Relaxed crystal structures

Co2TaSi (Fm-3m), relaxed in r2SCAN:
{"group": "Fm-3m", "cell": {"a": 5.85}, "sites": [["Co", "8c", 0.25, 0.25, 0.25], ["Ta", "4b", 0.5, 0.5, 0.5], ["Si", "4a", 0, 0, 0]]}

Ti8Co15Si8 (F-43m), relaxed in r2SCAN:
{"group": "F-43m", "cell": {"a": 11.371}, "sites": [["Co", "4b", 0.5, 0.5, 0.5], ["Co", "4c", 0.25, 0.25, 0.25], ["Co", "4d", 0.75, 0.75, 0.75], ["Co", "24f", 0.2526, 0, 0], ["Co", "24g", 0.0013, 0.25, 0.25], ["Ti", "16e", 0.1173, 0.1173, 0.1173], ["Ti", "16e", 0.6242, 0.6242, 0.6242], ["Si", "16e", 0.3729, 0.3729, 0.3729], ["Si", "16e", 0.8743, 0.8743, 0.8743]]}

Co2HfSi (P63/mmc), relaxed in r2SCAN:
{"group": "P6_3/mmc", "cell": {"a": 3.924, "c": 8.051}, "sites": [["Hf", "2c", "1/3", "2/3", 0.25], ["Si", "2a", 0, 0, 0], ["Co", "4f", "1/3", "2/3", 0.5883]]}

Co2HfSi (Pnma), relaxed in r2SCAN:
{"group": "Pnma", "cell": {"a": 6.643, "b": 6.34, "c": 5.031}, "sites": [["Hf", "4c", 0.0292, 0.25, 0.1392], ["Co", "8d", 0.1846, 0.0543, 0.5926], ["Si", "4c", 0.3877, 0.25, 0.8631]]}

Co2HfSi (Cmcm), relaxed in r2SCAN:
{"group": "Cmcm", "cell": {"a": 3.189, "b": 9.952, "c": 6.793}, "sites": [["Hf", "4c", 0, 0.4632, 0.25], ["Si", "4c", 0, 0.7382, 0.25], ["Co", "8f", 0, 0.1405, 0.0478]]}

ScCo2Si (Cmcm), relaxed in r2SCAN:
{"group": "Cmcm", "cell": {"a": 3.189, "b": 9.949, "c": 6.86}, "sites": [["Sc", "4c", 0, 0.4648, 0.25], ["Si", "4c", 0, 0.738, 0.25], ["Co", "8f", 0, 0.1482, 0.0466]]}

Co2HfSi (P63/mmc), relaxed in r2SCAN:
{"group": "P6_3/mmc", "cell": {"a": 4.936, "c": 14.57}, "sites": [["Co", "12k", 0.1679, 0.3358, 0.6273], ["Hf", "2c", "1/3", "2/3", 0.25], ["Hf", "4f", "1/3", "2/3", 0.04], ["Si", "2a", 0, 0, 0], ["Si", "2b", 0, 0, 0.25], ["Si", "2d", "1/3", "2/3", 0.75]]}
